Relaxed structures from a DFT study of these cases:
- a Si vacancy with added 3 H near the interface of SiO2 on Si(001) (model 3)
- a Si vacancy near the interface of SiO2 on Si(001) (model 3)

They can include metastable forms and reference structures, such as a clean host or a free molecule. Learned potentials proposed many of the starting structures, and made any amorphous part.

A periodic cell (H9O69Si132, net moment 1 μB), relaxed in r2SCAN:
210
Lattice="10.8886 0 0 0 10.8886 0 0.5359 0.1607 30.0152" pbc="T T T"
O 2.814 8.184 0.136
O 8.326 2.696 0.227
Si 4.393 4.106 0.627
Si 1.657 7.095 0.589
Si 3.934 9.307 0.608
Si 1.286 1.278 0.705
Si 7.451 7.37 0.747
Si 9.137 9.091 0.726
Si 7.251 1.558 0.755
Si 9.44 3.767 0.812
Si 2.815 5.406 1.838
Si 8.327 5.511 1.942
Si 0.09 8.2 1.949
Si 5.579 8.201 1.924
Si 2.834 0.026 1.951
Si 5.677 2.764 2.037
Si 8.299 10.837 2.078
Si 0.049 2.615 2.161
Si 4.224 6.755 3.245
Si 4.232 1.375 3.31
Si 1.491 4.079 3.311
Si 1.459 9.558 3.325
Si 6.99 4.154 3.373
Si 9.717 6.778 3.356
Si 6.843 9.555 3.392
Si 9.635 1.257 3.498
Si 2.853 8.144 4.616
Si 5.534 0.029 4.748
Si 2.861 2.725 4.675
Si 8.295 2.728 4.735
Si 0.162 5.423 4.722
Si 5.564 5.455 4.696
Si 8.282 8.153 4.67
Si 0.149 10.835 4.794
Si 1.522 6.805 6.046
Si 4.174 9.505 6.045
Si 1.509 1.359 6.072
Si 6.92 1.384 6.087
Si 4.219 4.082 6.052
Si 9.681 4.06 6.08
Si 6.933 6.804 6.059
Si 9.636 9.481 6.087
Si 0.14 2.695 7.44
Si 5.566 2.735 7.435
Si 2.868 5.442 7.418
Si 8.302 5.427 7.41
Si 0.135 8.135 7.419
Si 5.555 8.159 7.407
Si 2.84 10.87 7.429
Si 8.29 10.885 7.42
Si 9.659 1.332 8.807
Si 4.205 1.362 8.768
Si 1.513 4.062 8.767
Si 6.947 4.079 8.793
Si 4.213 6.802 8.803
Si 9.674 6.771 8.773
Si 1.475 9.508 8.793
Si 6.91 9.528 8.758
Si 2.864 2.712 10.146
Si 11.052 5.409 10.117
Si 8.287 8.154 10.078
Si 5.545 10.89 10.113
Si 8.3 2.708 10.158
Si 5.593 5.441 10.15
Si 2.838 8.163 10.17
Si 11.018 10.854 10.175
Si 1.522 1.335 11.513
Si 6.896 1.341 11.488
Si 4.236 4.079 11.514
Si 9.709 4.068 11.485
Si 1.5 6.746 11.519
Si 6.955 6.83 11.48
Si 9.621 9.462 11.486
Si 4.19 9.571 11.512
Si 5.484 2.625 12.841
Si 11.065 2.699 12.848
Si 8.327 5.442 12.792
Si 10.919 8.025 12.839
Si 5.583 8.215 12.809
Si 8.213 10.812 12.802
Si 2.914 5.433 12.906
Si 2.832 10.88 12.95
H 7.361 4.466 13.381
Si 9.612 1.282 14.045
Si 1.387 9.392 14.129
Si 1.564 4.033 14.236
Si 4.253 6.925 14.212
Si 9.602 6.707 14.335
Si 6.889 9.508 14.265
Si 4.213 1.367 14.366
H 7.489 3.451 15.094
H 6.704 5.162 15.151
Si 10.872 10.733 15.389
Si 2.772 8.165 15.541
Si 11.081 5.351 15.604
Si 8.258 8.163 15.649
Si 8.486 2.514 15.652
Si 3.088 2.955 15.731
Si 5.588 10.884 15.694
Si 5.676 5.982 15.821
O 1.067 0.862 16.083
Si 10.166 3.605 16.855
Si 4.219 4.616 16.888
Si 1.771 6.521 16.914
Si 3.973 9.637 16.889
Si 9.412 9.712 16.921
Si 7.287 1.066 17.007
O 2.415 2.538 17.229
Si 0.887 1.971 17.25
O 2.962 5.53 17.448
Si 6.904 7.261 17.367
O 8.312 10.778 17.531
H 3.068 10.591 17.588
O 5.011 3.941 18.141
H 9.764 3.979 18.224
O 10.041 8.953 18.229
O 6.778 1.963 18.277
O 1.087 7.148 18.251
Si 5.354 8.627 18.438
O 0.372 1.168 18.562
Si 6.317 3.385 18.9
O 7.538 4.467 18.889
O 9.553 6.413 18.963
Si 10.627 7.638 18.98
Si 7.969 6.028 19.149
O 5.913 9.926 19.285
O 4.749 7.584 19.568
Si 10.943 1.217 20.143
O 5.859 3.129 20.415
O 9.348 1.169 20.494
O 11.027 8.101 20.479
O 0.683 2.595 20.676
O 7.716 6.313 20.74
Si 5.628 10.449 20.792
O 0.705 10.753 20.773
O 4.628 0.821 20.856
O 3.264 3.021 21.014
Si 4.56 7.698 21.178
Si 4.712 2.384 21.27
O 1.574 4.983 21.42
Si 10.923 9.42 21.413
O 7.035 10.933 21.397
O 3.034 7.286 21.522
Si 8.603 0.264 21.63
Si 1.781 3.363 21.571
O 4.934 9.223 21.607
O 9.342 9.711 21.653
O 5.515 6.689 21.995
Si 7.01 6.117 22.189
Si 2.33 6.08 22.339
O 6.996 4.562 22.66
O 5.192 2.566 22.806
O 0.773 9.154 22.815
O 8.77 0.985 23.06
O 1.53 2.827 23.071
O 3.482 5.247 23.118
O 7.718 6.977 23.367
O 1.352 6.686 23.466
Si 6.212 3.519 23.63
H 1.986 3.236 23.815
Si 0.668 8.052 23.987
O 10.027 7.722 24.294
Si 8.096 1.205 24.504
O 7.211 2.562 24.464
O 5.357 4.395 24.691
Si 3.921 5.124 24.659
Si 8.579 7.208 24.716
O 7.189 10.792 24.897
O 2.756 4.191 25.304
O 4.018 6.58 25.339
O 1.363 8.611 25.315
O 9.313 1.415 25.546
O 8.698 5.797 25.52
O 7.953 8.358 25.679
O 5.436 8.823 25.708
Si 6.881 9.552 25.908
H 2.833 10.601 25.855
O 0.752 2.683 26.151
Si 4.542 7.663 26.425
Si 2.155 9.444 26.449
Si 2.031 3.559 26.604
Si 10.156 2.227 26.652
O 9.354 3.601 26.99
Si 8.96 5.177 26.994
O 3.262 8.414 27.076
O 3.109 2.606 27.335
O 5.277 4.147 27.42
O 6.926 10.184 27.405
O 5.406 6.829 27.525
O 1.627 4.785 27.565
O 1.112 9.973 27.57
O 5.368 1.441 27.731
O 10.175 6.024 27.687
O 7.597 5.343 27.84
O 10.361 1.195 27.891
Si 4.56 2.81 28.011
Si 6.013 5.437 28.099
Si 6.149 0.224 28.477
Si 0.575 5.522 28.541
Si 11.021 10.765 28.582
O 9.908 9.73 29.163
O 1.374 6.721 29.275
H 7.698 7.299 29.328
O 5.096 10.178 29.282
O 7.212 0.917 29.469
O 4.405 3.1 29.599
O 10.917 4.433 29.594
H 2.333 2.358 29.702
O 5.749 5.354 29.703
O 0.931 0.32 29.912

A periodic cell (H9O69Si132, net moment 1 μB), relaxed in r2SCAN:
210
Lattice="10.8886 0 0 0 10.8886 0 0.5359 0.1607 30.0152" pbc="T T T"
O 2.818 8.18 0.139
O 8.328 2.694 0.231
Si 4.396 4.102 0.628
Si 1.661 7.091 0.594
Si 3.937 9.303 0.613
Si 1.289 1.272 0.708
Si 7.455 7.366 0.749
Si 9.14 9.088 0.728
Si 7.252 1.556 0.757
Si 9.444 3.763 0.815
Si 2.818 5.402 1.841
Si 8.331 5.507 1.946
Si 5.582 8.196 1.927
Si 2.837 0.021 1.956
Si 5.678 2.76 2.039
Si 0.092 8.197 1.952
Si 8.301 10.833 2.079
Si 0.052 2.61 2.164
Si 4.228 6.749 3.248
Si 4.235 1.371 3.314
Si 1.494 4.074 3.313
Si 1.461 9.553 3.329
Si 6.993 4.149 3.376
Si 9.721 6.775 3.36
Si 6.846 9.55 3.394
Si 9.636 1.251 3.499
Si 2.857 8.137 4.618
Si 2.863 2.721 4.678
Si 8.297 2.722 4.738
Si 0.166 5.418 4.724
Si 5.569 5.449 4.699
Si 8.285 8.15 4.674
Si 0.15 10.83 4.796
Si 5.537 10.912 4.751
Si 4.178 9.497 6.047
Si 1.508 1.355 6.074
Si 6.922 1.376 6.091
Si 4.224 4.075 6.054
Si 9.684 4.056 6.081
Si 1.528 6.799 6.05
Si 6.938 6.798 6.062
Si 9.639 9.477 6.092
Si 0.14 2.693 7.443
Si 5.57 2.727 7.439
Si 2.877 5.437 7.421
Si 8.306 5.422 7.415
Si 0.138 8.129 7.421
Si 5.561 8.153 7.411
Si 2.841 10.862 7.425
Si 8.291 10.88 7.429
Si 4.205 1.348 8.764
Si 9.656 1.336 8.812
Si 1.52 4.056 8.767
Si 6.95 4.073 8.796
Si 4.224 6.793 8.809
Si 9.68 6.764 8.777
Si 1.478 9.502 8.792
Si 6.916 9.516 8.768
Si 2.865 2.7 10.14
Si 11.063 5.406 10.119
Si 8.292 8.137 10.091
Si 5.546 10.878 10.113
Si 8.295 2.709 10.174
Si 5.598 5.427 10.163
Si 2.844 8.157 10.166
Si 11.016 10.852 10.167
Si 1.519 1.327 11.505
Si 6.881 1.329 11.488
Si 4.229 4.057 11.51
Si 9.721 4.071 11.492
Si 1.512 6.746 11.521
Si 6.966 6.806 11.502
Si 9.626 9.464 11.483
Si 4.193 9.556 11.515
Si 11.075 2.698 12.846
Si 8.406 5.484 12.826
Si 10.955 8.057 12.833
Si 5.593 8.203 12.813
Si 8.214 10.812 12.795
Si 5.462 2.601 12.875
Si 2.923 5.423 12.902
Si 2.821 10.868 12.941
H 7.576 4.54 13.604
H 6.304 3.405 13.8
Si 9.597 1.303 14.032
Si 1.409 9.402 14.141
Si 1.567 4.038 14.238
Si 4.287 6.887 14.213
Si 9.657 6.769 14.338
Si 6.89 9.512 14.261
Si 4.157 1.339 14.366
H 6.704 5.002 15.289
Si 10.863 10.746 15.39
Si 2.806 8.151 15.539
Si 8.467 2.581 15.588
Si 11.094 5.372 15.597
Si 3.076 2.957 15.746
Si 8.262 8.182 15.65
Si 5.579 10.891 15.677
Si 5.691 5.933 15.851
O 1.044 0.893 16.075
Si 10.135 3.633 16.821
Si 4.193 4.623 16.929
Si 1.768 6.537 16.915
Si 3.985 9.637 16.89
Si 9.391 9.747 16.922
Si 7.268 1.124 16.954
Si 0.853 1.997 17.246
O 2.386 2.553 17.24
Si 6.911 7.261 17.36
O 2.936 5.537 17.482
O 8.295 10.839 17.491
H 3.059 10.588 17.567
O 6.766 2.001 18.238
O 4.976 3.96 18.193
H 9.71 4.01 18.182
O 1.065 7.206 18.223
O 9.996 8.991 18.246
Si 5.363 8.63 18.441
O 11.218 1.19 18.55
Si 6.308 3.401 18.906
O 7.523 4.489 18.898
O 9.551 6.434 18.963
Si 10.609 7.673 18.973
Si 7.968 6.045 19.154
O 5.925 9.926 19.291
O 4.764 7.583 19.57
Si 10.931 1.236 20.138
O 5.88 3.107 20.423
O 9.34 1.192 20.507
O 11.025 8.122 20.471
O 0.691 2.608 20.66
O 7.722 6.326 20.748
Si 5.631 10.451 20.797
O 0.699 10.772 20.761
O 4.623 0.818 20.862
O 3.275 3.029 21.01
Si 4.567 7.699 21.18
Si 4.717 2.381 21.273
O 1.58 4.99 21.412
Si 10.922 9.439 21.408
O 7.033 10.944 21.405
O 3.04 7.291 21.518
Si 8.6 0.279 21.638
Si 1.788 3.37 21.561
O 4.941 9.222 21.61
O 9.342 9.728 21.655
O 5.518 6.689 22.001
Si 7.015 6.121 22.195
Si 2.331 6.087 22.335
O 7 4.565 22.663
O 5.191 2.569 22.811
O 0.775 9.17 22.808
O 8.768 0.994 23.071
O 1.533 2.83 23.059
O 3.477 5.253 23.12
O 7.723 6.981 23.372
O 1.348 6.699 23.455
Si 6.211 3.524 23.634
H 1.989 3.235 23.804
Si 0.671 8.066 23.979
O 10.03 7.741 24.294
Si 8.09 1.21 24.515
O 7.207 2.568 24.474
O 5.356 4.404 24.691
Si 3.918 5.128 24.66
Si 8.586 7.217 24.719
O 7.184 10.795 24.904
O 2.754 4.19 25.303
O 4.01 6.582 25.344
O 1.375 8.624 25.303
O 8.714 5.806 25.522
O 9.307 1.417 25.558
O 7.955 8.362 25.683
O 5.437 8.821 25.712
Si 6.88 9.553 25.912
H 2.84 10.61 25.864
O 0.752 2.681 26.151
Si 4.539 7.664 26.429
Si 2.158 9.451 26.448
Si 2.03 3.558 26.603
Si 10.155 2.23 26.658
O 9.358 3.607 26.995
Si 8.963 5.183 26.997
O 3.261 8.419 27.079
O 3.108 2.607 27.335
O 5.279 4.145 27.42
O 6.926 10.182 27.41
O 5.4 6.828 27.529
O 1.625 4.784 27.564
O 1.107 9.975 27.564
O 5.366 1.438 27.733
O 10.174 6.028 27.698
O 7.596 5.348 27.834
O 10.363 1.199 27.899
Si 4.56 2.809 28.012
Si 6.012 5.437 28.099
Si 6.148 0.223 28.481
Si 0.577 5.521 28.546
Si 11.022 10.765 28.583
O 9.91 9.731 29.165
O 1.379 6.717 29.279
H 7.702 7.293 29.331
O 5.097 10.178 29.288
O 7.213 0.918 29.47
O 4.406 3.099 29.6
O 10.922 4.429 29.597
H 2.339 2.354 29.708
O 5.753 5.35 29.704
O 0.939 0.315 29.911

A periodic cell (H9O69Si132, net moment 1 μB), relaxed in r2SCAN:
210
Lattice="10.8886 0 0 0 10.8886 0 0.5359 0.1607 30.0152" pbc="T T T"
O 2.809 8.19 0.138
O 8.318 2.703 0.23
Si 4.388 4.107 0.627
Si 1.652 7.101 0.591
Si 3.93 9.313 0.61
Si 1.28 1.285 0.708
Si 9.133 9.097 0.728
Si 7.245 1.563 0.757
Si 9.432 3.774 0.815
Si 7.445 7.377 0.75
Si 2.809 5.41 1.838
Si 8.319 5.519 1.947
Si 5.572 8.207 1.928
Si 2.829 0.033 1.954
Si 5.67 2.768 2.039
Si 0.084 8.206 1.952
Si 8.294 10.843 2.081
Si 0.041 2.622 2.164
Si 4.216 6.761 3.247
Si 4.224 1.382 3.315
Si 1.483 4.087 3.314
Si 1.451 9.566 3.327
Si 6.979 4.162 3.376
Si 9.709 6.787 3.361
Si 6.836 9.563 3.395
Si 9.625 1.265 3.502
Si 2.845 8.151 4.618
Si 2.851 2.734 4.679
Si 8.284 2.738 4.738
Si 0.155 5.432 4.726
Si 5.554 5.462 4.701
Si 8.274 8.163 4.676
Si 5.526 0.037 4.752
Si 0.139 10.843 4.797
Si 4.165 9.511 6.047
Si 1.496 1.369 6.075
Si 6.908 1.395 6.091
Si 4.206 4.091 6.059
Si 9.669 4.072 6.083
Si 1.514 6.814 6.052
Si 6.924 6.812 6.062
Si 9.626 9.493 6.094
Si 5.555 2.745 7.442
Si 11.013 2.707 7.443
Si 8.292 5.439 7.419
Si 2.856 5.452 7.428
Si 11.014 8.144 7.424
Si 5.548 8.168 7.411
Si 2.828 10.876 7.427
Si 8.279 10.9 7.427
Si 4.187 1.368 8.765
Si 9.645 1.351 8.817
Si 1.488 4.075 8.774
Si 6.937 4.089 8.8
Si 4.212 6.808 8.81
Si 9.663 6.786 8.783
Si 1.465 9.517 8.796
Si 6.9 9.54 8.762
Si 2.837 2.717 10.137
Si 11.028 5.42 10.137
Si 8.281 8.174 10.088
Si 5.531 10.899 10.111
Si 8.282 2.724 10.178
Si 5.587 5.446 10.166
Si 2.832 8.169 10.167
Si 11.005 10.868 10.176
Si 1.499 1.349 11.518
Si 6.872 1.342 11.489
Si 4.205 4.07 11.497
Si 9.679 4.087 11.523
Si 1.497 6.757 11.52
Si 6.954 6.847 11.49
Si 9.615 9.488 11.5
Si 4.176 9.579 11.51
Si 8.363 5.532 12.842
Si 10.948 8.066 12.838
Si 5.582 8.237 12.805
Si 8.207 10.842 12.818
Si 5.442 2.617 12.856
Si 11.053 2.719 12.865
Si 2.908 5.433 12.899
Si 2.811 10.884 12.945
H 7.436 4.699 13.637
H 6.256 3.473 13.752
Si 9.583 1.335 14.076
Si 1.398 9.416 14.143
Si 1.57 4.039 14.249
Si 4.278 6.908 14.19
Si 9.664 6.772 14.349
Si 6.893 9.518 14.27
Si 4.175 1.337 14.362
H 7.545 3.634 15.298
Si 10.865 10.763 15.401
Si 2.802 8.161 15.538
Si 11.101 5.366 15.618
Si 8.504 2.585 15.73
Si 3.102 2.947 15.735
Si 8.277 8.186 15.651
Si 5.594 10.897 15.693
Si 5.707 5.947 15.771
O 1.072 0.886 16.083
Si 10.223 3.627 16.911
Si 4.243 4.619 16.87
Si 1.796 6.525 16.917
Si 4.001 9.627 16.891
Si 9.416 9.733 16.936
Si 7.287 1.089 17.023
O 2.458 2.521 17.243
Si 0.924 1.977 17.273
Si 6.926 7.213 17.326
O 2.98 5.522 17.445
O 8.313 10.799 17.538
H 3.086 10.563 17.603
O 5.037 3.968 18.133
O 1.104 7.164 18.247
O 10.049 8.966 18.238
O 6.758 1.954 18.306
H 9.852 4.008 18.287
Si 5.38 8.595 18.424
O 0.404 1.155 18.572
Si 6.326 3.395 18.906
O 7.57 4.45 18.892
O 9.569 6.424 18.966
Si 10.644 7.649 18.98
Si 7.99 6.017 19.141
O 5.944 9.895 19.27
O 4.777 7.559 19.56
Si 10.959 1.21 20.151
O 5.853 3.161 20.42
O 9.362 1.155 20.489
O 11.048 8.104 20.48
O 0.685 2.594 20.683
O 7.72 6.306 20.73
O 4.661 0.823 20.823
Si 5.647 10.438 20.769
O 0.724 10.753 20.792
O 3.266 2.998 21.028
Si 4.573 7.692 21.168
Si 4.724 2.379 21.266
O 1.588 4.977 21.417
Si 10.941 9.417 21.423
O 7.052 10.913 21.387
O 3.049 7.277 21.51
Si 8.616 0.254 21.628
Si 1.786 3.357 21.579
O 4.934 9.223 21.584
O 9.36 9.704 21.663
O 5.53 6.697 22
Si 7.022 6.115 22.185
Si 2.346 6.075 22.335
O 7.002 4.562 22.662
O 5.21 2.55 22.803
O 0.787 9.146 22.826
O 8.773 0.985 23.054
O 1.525 2.832 23.081
O 3.497 5.242 23.115
O 7.739 6.975 23.357
O 1.372 6.681 23.465
Si 6.221 3.514 23.629
H 1.982 3.242 23.824
Si 0.682 8.04 23.994
O 10.044 7.702 24.303
Si 8.104 1.205 24.502
O 7.223 2.564 24.466
O 5.36 4.383 24.692
Si 3.93 5.121 24.658
Si 8.588 7.204 24.715
O 7.196 10.793 24.898
O 2.756 4.199 25.306
O 4.03 6.577 25.338
O 1.373 8.599 25.324
O 9.325 1.412 25.54
O 8.688 5.793 25.523
O 7.964 8.361 25.672
O 5.446 8.82 25.706
Si 6.89 9.552 25.907
H 2.836 10.596 25.859
O 0.757 2.688 26.151
Si 4.553 7.66 26.424
Si 2.163 9.438 26.456
Si 10.162 2.226 26.649
Si 2.036 3.562 26.606
O 9.355 3.597 26.988
Si 8.961 5.173 26.994
O 3.275 8.411 27.08
O 3.115 2.607 27.33
O 5.285 4.146 27.421
O 6.93 10.182 27.406
O 5.418 6.828 27.524
O 1.634 4.782 27.577
O 1.119 9.967 27.577
O 5.371 1.439 27.73
O 10.18 6.022 27.678
O 10.368 1.193 27.887
O 7.605 5.338 27.851
Si 4.564 2.81 28.01
Si 6.02 5.436 28.102
Si 6.151 0.223 28.477
Si 0.576 5.524 28.542
Si 11.025 10.764 28.583
O 9.909 9.734 29.165
O 1.369 6.726 29.275
H 7.691 7.305 29.332
O 5.097 10.179 29.284
O 7.213 0.918 29.47
O 4.404 3.101 29.598
O 10.909 4.441 29.597
H 2.326 2.369 29.707
O 5.747 5.355 29.705
O 0.932 0.324 29.913

A periodic cell (H9O69Si132, charge -1), relaxed in r2SCAN:
210
Lattice="10.8886 0 0 0 10.8886 0 0.5359 0.1607 30.0152" pbc="T T T"
O 2.807 8.181 0.136
O 8.318 2.693 0.229
Si 4.386 4.103 0.634
Si 1.651 7.093 0.599
Si 3.927 9.304 0.616
Si 1.28 1.278 0.713
Si 9.131 9.091 0.734
Si 7.242 1.556 0.763
Si 9.431 3.764 0.819
Si 7.445 7.37 0.755
Si 2.807 5.403 1.846
Si 8.32 5.51 1.949
Si 5.57 8.199 1.933
Si 2.827 0.024 1.959
Si 5.668 2.761 2.043
Si 0.083 8.198 1.958
Si 8.29 10.835 2.086
Si 0.039 2.612 2.169
Si 4.224 1.373 3.32
Si 1.482 4.076 3.321
Si 4.215 6.752 3.256
Si 1.451 9.556 3.334
Si 6.982 4.153 3.379
Si 9.709 6.777 3.367
Si 6.835 9.553 3.403
Si 9.624 1.255 3.508
Si 2.842 8.14 4.628
Si 2.853 2.724 4.685
Si 8.283 2.727 4.746
Si 0.153 5.421 4.734
Si 5.557 5.451 4.705
Si 8.273 8.151 4.684
Si 5.525 0.028 4.759
Si 0.138 10.832 4.804
Si 1.496 1.359 6.08
Si 6.91 1.382 6.101
Si 4.211 4.08 6.063
Si 9.667 4.061 6.092
Si 1.513 6.802 6.063
Si 6.924 6.799 6.071
Si 4.166 9.501 6.054
Si 9.627 9.48 6.103
Si 5.559 2.736 7.448
Si 11.016 2.696 7.449
Si 2.863 5.44 7.434
Si 8.29 5.426 7.43
Si 11.007 8.127 7.438
Si 5.548 8.158 7.418
Si 2.826 10.865 7.434
Si 8.28 10.884 7.44
Si 9.647 1.342 8.823
Si 4.189 1.357 8.769
Si 1.491 4.069 8.777
Si 6.936 4.076 8.816
Si 4.218 6.797 8.82
Si 9.657 6.768 8.802
Si 1.463 9.504 8.803
Si 6.907 9.514 8.776
Si 2.838 2.709 10.138
Si 11.015 5.388 10.148
Si 8.252 8.123 10.122
Si 5.534 10.882 10.109
Si 8.3 2.721 10.188
Si 5.598 5.448 10.183
Si 2.829 8.156 10.176
Si 11.001 10.851 10.183
Si 1.504 1.338 11.516
Si 6.872 1.336 11.475
Si 4.208 4.064 11.493
Si 1.481 6.744 11.518
Si 9.605 9.458 11.493
Si 4.187 9.563 11.513
Si 9.635 4.122 11.562
Si 7.002 6.75 11.573
Si 11.041 2.716 12.835
Si 10.92 8.035 12.843
Si 5.59 8.199 12.799
Si 8.198 10.823 12.802
Si 5.511 2.674 12.852
Si 2.904 5.43 12.895
Si 2.838 10.894 12.948
Si 8.178 5.28 13.008
H 6.47 3.649 13.497
Si 9.591 1.308 14.046
Si 1.384 9.415 14.11
Si 1.554 4.032 14.231
Si 4.232 6.939 14.202
Si 4.223 1.379 14.345
Si 9.591 6.692 14.269
Si 6.883 9.503 14.262
H 6.716 5.245 14.98
H 7.52 3.534 15.184
Si 10.86 10.748 15.373
Si 2.758 8.184 15.531
Si 11.077 5.373 15.581
Si 8.278 8.155 15.62
Si 8.495 2.544 15.68
Si 3.092 2.952 15.712
Si 5.594 10.896 15.684
Si 5.682 5.975 15.771
O 1.059 0.864 16.084
Si 10.196 3.625 16.858
Si 4.23 4.617 16.852
Si 1.776 6.521 16.892
Si 3.981 9.641 16.878
Si 9.408 9.709 16.901
Si 7.297 1.07 17.006
Si 0.901 1.983 17.241
O 2.436 2.527 17.22
Si 6.908 7.25 17.327
O 2.982 5.54 17.423
O 8.313 10.774 17.532
H 3.086 10.585 17.605
O 5.018 3.947 18.117
H 9.812 3.994 18.236
O 1.092 7.13 18.247
O 10.052 8.954 18.212
O 6.772 1.951 18.291
Si 5.365 8.614 18.414
O 0.389 1.185 18.564
Si 6.317 3.387 18.88
O 7.545 4.46 18.883
O 9.549 6.418 18.961
Si 10.631 7.636 18.956
Si 7.963 6.029 19.121
O 5.927 9.909 19.276
O 4.761 7.579 19.562
Si 10.939 1.22 20.135
O 5.845 3.15 20.401
O 9.342 1.166 20.485
O 11.029 8.099 20.462
O 0.664 2.593 20.701
O 7.703 6.312 20.721
O 4.632 0.825 20.829
Si 5.627 10.448 20.769
O 0.697 10.755 20.77
O 3.252 3.011 21.013
Si 4.709 2.386 21.248
Si 4.564 7.703 21.165
O 1.573 4.982 21.422
Si 10.915 9.415 21.392
O 7.028 10.934 21.395
O 3.04 7.285 21.517
Si 8.597 0.258 21.614
Si 1.774 3.361 21.575
O 4.923 9.232 21.595
O 9.333 9.702 21.636
O 5.519 6.709 22.005
Si 7.012 6.122 22.172
Si 2.334 6.082 22.332
O 6.989 4.569 22.654
O 5.19 2.564 22.788
O 0.758 9.152 22.802
O 8.772 0.969 23.052
O 1.534 2.836 23.083
O 3.482 5.247 23.116
O 7.739 6.972 23.351
O 1.358 6.69 23.462
Si 6.208 3.516 23.614
H 1.994 3.255 23.818
Si 0.671 8.056 23.978
O 10.037 7.719 24.315
O 7.211 2.559 24.445
Si 8.095 1.202 24.492
O 5.352 4.381 24.686
Si 3.922 5.122 24.655
Si 8.581 7.206 24.71
O 7.185 10.794 24.899
O 2.751 4.2 25.308
O 4.026 6.577 25.336
O 1.379 8.628 25.294
O 9.312 1.419 25.534
O 8.691 5.797 25.52
O 7.946 8.357 25.668
O 5.431 8.825 25.713
Si 6.878 9.553 25.908
H 2.844 10.607 25.88
O 0.75 2.685 26.152
Si 4.541 7.659 26.426
Si 2.156 9.445 26.451
Si 10.152 2.225 26.646
Si 2.03 3.56 26.606
O 9.348 3.598 26.984
Si 8.957 5.176 26.993
O 3.256 8.405 27.075
O 3.11 2.605 27.329
O 5.28 4.143 27.419
O 6.924 10.182 27.406
O 5.405 6.825 27.525
O 1.626 4.781 27.573
O 1.099 9.963 27.563
O 5.363 1.435 27.732
O 10.175 6.02 27.681
O 7.595 5.341 27.84
O 10.355 1.187 27.88
Si 4.559 2.808 28.013
Si 6.011 5.433 28.103
Si 6.144 0.219 28.483
Si 0.57 5.519 28.548
Si 11.016 10.761 28.581
O 9.904 9.731 29.167
O 1.367 6.717 29.28
H 7.691 7.302 29.335
O 5.092 10.171 29.284
O 7.208 0.915 29.47
O 4.401 3.101 29.597
O 10.903 4.427 29.591
H 2.329 2.364 29.715
O 5.744 5.349 29.704
O 0.936 0.325 29.899
